Relaxed point defects in Ag2SnSe3 (Cc)

Each is one defect in a periodic cell, named by the atoms that it adds and removes. Nearby atoms may have rearranged, and its site needn't be the most stable one. Unless it was free, the lattice is the bulk crystal's, which may come from another functional.

One interstitial Ni atom (Ag48NiSe72Sn24, charge -1, atomic moments summing to 0.8 μB), loosely relaxed in r2SCAN+rVV10:
145
Lattice="11.0062 -6.3628 0.1122 11.0062 6.3628 0.1122 -2.5255 0 27.3793" pbc="T T T"
Sn 3.379 -1.108 0.21
Sn 10.699 -1.116 0.304
Sn 18.018 -1.094 0.387
Se 2.151 1.063 0.524
Se 9.459 1.044 0.649
Ag 7.21 -3.213 0.837
Se 16.702 1.019 0.753
Ag 14.648 -3.16 0.878
Ag 10.952 3.187 0.873
Se 5.825 -0.945 1.128
Se 13.192 -0.931 1.109
Se 9.485 5.414 1.119
Se 9.79 -3.267 1.255
Se 6.171 3.116 1.293
Se 13.506 3.125 1.345
Ag 2.529 1.505 3.02
Ag 9.821 1.526 3.137
Ag 17.084 1.47 3.24
Sn 13.125 -0.737 3.736
Sn 5.72 -0.748 3.771
Sn 9.434 5.637 3.751
Ag 9.16 -2.933 3.877
Se 0.922 -0.572 3.94
Ag 5.593 3.411 3.948
Ag 12.925 3.405 4.03
Se 8.205 -0.533 4.137
Se 11.962 -3 4.33
Se 15.557 -0.589 4.375
Se 8.327 3.355 4.453
Se 15.616 3.351 4.62
Se 4.457 1.208 4.734
Se 11.83 1.171 4.722
Se 19.125 1.206 4.798
Ag 8.45 -1.391 6.523
Ag 1.131 -0.934 6.478
Ag 15.324 -1.408 6.787
Sn 11.985 -3.135 6.952
Sn 8.514 3.314 7.094
Sn 4.675 -2.969 7.171
Ag 12.067 1.047 7.449
Ag 4.921 1.107 7.426
Se 10.596 -5.226 7.509
Ag 18.856 0.92 7.517
Se 10.729 -1.131 7.841
Se 10.934 3.389 7.78
Se 3.334 -0.958 7.912
Se 7.512 1.025 7.85
Se 7.063 -3.039 7.964
Se 17.805 -1.367 7.961
Se 14.654 1.069 8.008
Se 14.224 -3.277 8.169
Sn 11.117 -4.761 10.133
Ag 18.912 -0.536 10.172
Ni 13.167 -3.337 10.31
Ag 11.221 3.236 10.401
Ag 10.875 -1.458 10.492
Ag 2.828 -1.218 10.463
Sn 7.501 1.239 10.502
Ag 6.794 -2.71 10.628
Sn 14.594 0.976 10.652
Se 5.704 -0.454 10.98
Se 10.296 5.653 10.983
Se 9.26 -3.363 11.263
Se 13.436 -1.266 11.35
Se 10.005 0.986 11.317
Se 17.143 1.148 11.38
Se 6.994 3.518 11.412
Se 2.899 1.266 11.497
Ag 15.506 -2.905 11.67
Se 13.448 2.924 11.787
Ag 6.29 -1.139 13.356
Ag 9.512 5.4 13.44
Ag 10.278 -3.106 13.581
Ag 13.03 -1.096 13.934
Sn 9.644 1.135 13.944
Sn 2.352 1.071 13.992
Sn 17.02 1.066 14.018
Ag 6.127 3.015 14.013
Se 15.737 -1.076 14.427
Se 1.043 -1.049 14.409
Se 8.646 -1.106 14.478
Ag 13.715 3.346 14.488
Se 8.501 -5.225 14.737
Se 5.217 -3.087 14.84
Se 4.853 0.862 14.837
Se 8.669 3.285 14.822
Se 12.106 1.153 14.888
Se 12.281 -3.252 15.142
Ag 1.556 -1.568 16.857
Ag 16.08 -1.563 16.9
Ag 8.663 -1.462 17.022
Sn 8.419 -5.601 17.347
Ag 4.549 -3.446 17.416
Sn 4.818 0.764 17.437
Ag 8.349 2.943 17.448
Sn 12.067 0.747 17.482
Ag 11.984 -3.598 17.816
Se -0.159 0.436 17.857
Se 14.55 0.546 17.883
Se 7.273 0.644 17.985
Se 7.263 -3.377 18.209
Se 3.652 3.009 18.207
Se 10.986 3.012 18.274
Se 10.879 -1.272 18.368
Se 3.597 -1.216 18.386
Se 18.182 -1.228 18.367
Ag 11.023 -5.04 20.33
Ag 14.777 1.361 20.26
Ag 7.33 1.377 20.399
Sn 7.424 -3.352 20.849
Sn 3.76 3.047 20.853
Sn 11.095 3.009 20.914
Ag 7.457 5.402 20.88
Ag 11.109 -0.948 20.999
Ag 3.752 -0.956 21.055
Se 9.816 -3.177 21.624
Se 6.322 -1.088 21.646
Se 2.296 1.128 21.565
Se 13.507 3.135 21.638
Se 9.99 5.283 21.649
Se 13.659 -1.046 21.682
Se 9.641 1.096 21.654
Se 16.986 1.082 21.683
Se 6.133 3.243 21.667
Ag 10.016 -3.488 24.221
Sn 6.003 -1.274 24.246
Ag 1.988 1.086 24.181
Ag 13.682 2.891 24.248
Sn 13.35 -1.23 24.286
Ag 9.299 1.086 24.269
Ag 16.673 1.071 24.296
Ag 6.331 2.843 24.265
Sn 9.671 5.12 24.253
Se 8.389 -5.476 24.634
Se 4.711 0.856 24.625
Se 12.053 0.896 24.627
Se 1.174 -1.285 24.981
Se 8.509 -1.288 25.081
Se 15.841 -1.28 25.166
Se 4.866 -3.181 25.426
Se 12.218 -3.133 25.477
Se 8.551 3.227 25.474
Ag 4.332 1.129 27.132
Ag 11.589 1.209 27.1
Ag 8.033 -5.274 27.153

One interstitial Ni atom (Ag48NiSe72Sn24, charge +1, atomic moments summing to 0.9 μB), loosely relaxed in r2SCAN+rVV10:
145
Lattice="11.0062 -6.3628 0.1122 11.0062 6.3628 0.1122 -2.5255 0 27.3793" pbc="T T T"
Sn 3.398 -1.152 0.203
Sn 10.745 -1.15 0.281
Sn 18.112 -1.164 0.371
Se 2.131 0.99 0.609
Se 9.503 1.011 0.621
Ag 7.347 -3.295 0.691
Se 16.806 0.959 0.705
Ag 11.034 3.127 0.725
Ag 14.706 -3.274 0.803
Se 5.907 -1.051 1.025
Se 9.6 5.354 1.113
Se 13.235 -1.04 1.166
Se 9.859 -3.271 1.315
Se 6.213 3.078 1.312
Se 13.535 3.094 1.37
Ag 17.402 1.338 3.138
Ag 2.63 1.517 3.056
Ag 9.918 1.559 3.076
Sn 5.967 -0.877 3.636
Sn 9.648 5.629 3.747
Sn 13.21 -0.739 3.778
Ag 9.555 -2.858 3.982
Ag 16.865 -2.699 4.035
Se 8.41 -0.522 4.124
Ag 13.301 3.372 4.072
Se 1.198 -0.63 4.196
Se 15.655 -0.444 4.347
Se 4.776 1.222 4.516
Se 8.502 3.369 4.532
Se 12.206 -3.04 4.587
Se 15.934 3.226 4.573
Se 11.935 1.231 4.667
Se 19.395 1.254 4.752
Ni 3.05 0.136 5.638
Ag 8.643 -1.368 6.489
Ag 15.926 -1.375 6.683
Ag 12.14 5.031 6.789
Sn 5.042 -3.013 7.094
Sn 12.316 -3.016 7.242
Sn 8.634 3.357 7.171
Ag 8.627 -5.349 7.286
Ag 12.39 0.988 7.297
Ag 5.056 1.323 7.262
Se 3.62 -0.947 7.672
Se 7.409 -3.099 7.933
Se 10.867 -1.057 7.86
Se 7.554 1.089 7.904
Se 11.173 -5.256 7.997
Se 18.201 -1.073 7.997
Se 14.906 1.144 8.006
Se 11.009 3.143 7.998
Se 14.658 -3.032 8.174
Ag 10.388 -1.086 10.419
Ag 3.314 -0.842 10.397
Sn 7.217 1.327 10.518
Sn 10.893 -5.084 10.624
Ag 7.569 -2.817 10.553
Ag 17.975 -0.996 10.624
Sn 14.605 1.36 10.622
Ag 11.185 3.484 10.599
Ag 14.777 -2.623 10.856
Se 5.95 -0.817 10.906
Se 13.134 -0.649 10.972
Se 9.625 5.509 11.031
Se 2.399 1.416 11.316
Se 9.713 1.301 11.359
Se 17.1 1.346 11.46
Se 6.1 3.248 11.693
Se 13.507 3.364 11.658
Se 9.783 -3.157 11.791
Ag 5.621 -1.111 13.424
Ag 13.071 -1.156 13.472
Ag 9.263 5.324 13.562
Sn 2.158 1.149 13.94
Sn 9.48 1.142 13.989
Sn 16.813 1.179 14.081
Se 0.88 -0.991 14.242
Se 8.212 -1.007 14.321
Se 15.615 -1.01 14.389
Ag 13.349 3.197 14.431
Ag 6.106 3.201 14.452
Ag 9.798 -3.071 14.56
Se 8.283 -5.28 14.833
Se 4.64 1.004 14.776
Se 11.964 0.969 14.812
Se 4.86 -3.07 14.949
Se 8.623 3.274 15.024
Se 12.326 -3.063 15.064
Ag 1.3 -1.508 16.707
Ag 8.607 -1.481 16.807
Ag 15.946 -1.517 16.879
Sn 4.599 0.758 17.409
Sn 11.948 0.772 17.449
Sn 8.269 -5.6 17.454
Ag 4.545 -3.466 17.637
Ag 11.841 -3.468 17.739
Ag 8.195 2.874 17.695
Se -0.26 0.54 17.758
Se 7.068 0.537 17.865
Se 14.419 0.55 17.891
Se 7.199 -3.326 18.231
Se 10.871 3.038 18.244
Se 14.529 -3.331 18.302
Se 3.343 -1.229 18.276
Se 10.683 -1.203 18.34
Se 18.02 -1.232 18.415
Ag 11.015 -5.066 20.273
Ag 7.318 1.295 20.266
Ag 14.687 1.266 20.303
Sn 3.689 3.007 20.836
Sn 7.349 -3.362 20.876
Ag 3.697 -1.03 20.928
Sn 11.031 2.994 20.89
Ag 7.405 5.348 20.946
Ag 11.063 -1.015 20.985
Se 2.251 1.06 21.521
Se 9.761 -3.232 21.592
Se 6.249 -1.09 21.612
Se 9.589 1.056 21.584
Se 6.092 3.142 21.578
Se 13.434 3.101 21.632
Se 9.944 5.275 21.631
Se 13.595 -1.087 21.697
Se 16.927 1.046 21.669
Ag 1.939 1.044 24.123
Ag 9.955 -3.522 24.177
Sn 5.957 -1.284 24.22
Ag 9.316 1.011 24.19
Ag 6.277 2.791 24.164
Ag 13.604 2.847 24.228
Sn 9.625 5.087 24.238
Sn 13.3 -1.268 24.31
Ag 16.65 0.981 24.28
Se 4.647 0.827 24.631
Se 8.35 -5.511 24.653
Se 12.009 0.853 24.723
Se 1.128 -1.314 24.978
Se 15.818 -1.363 25.139
Se 8.473 -1.328 25.051
Se 4.831 -3.232 25.336
Se 8.503 3.15 25.376
Se 12.155 -3.194 25.45
Ag 4.387 1.091 27.149
Ag 7.999 -5.247 27.154
Ag 11.657 1.091 27.233
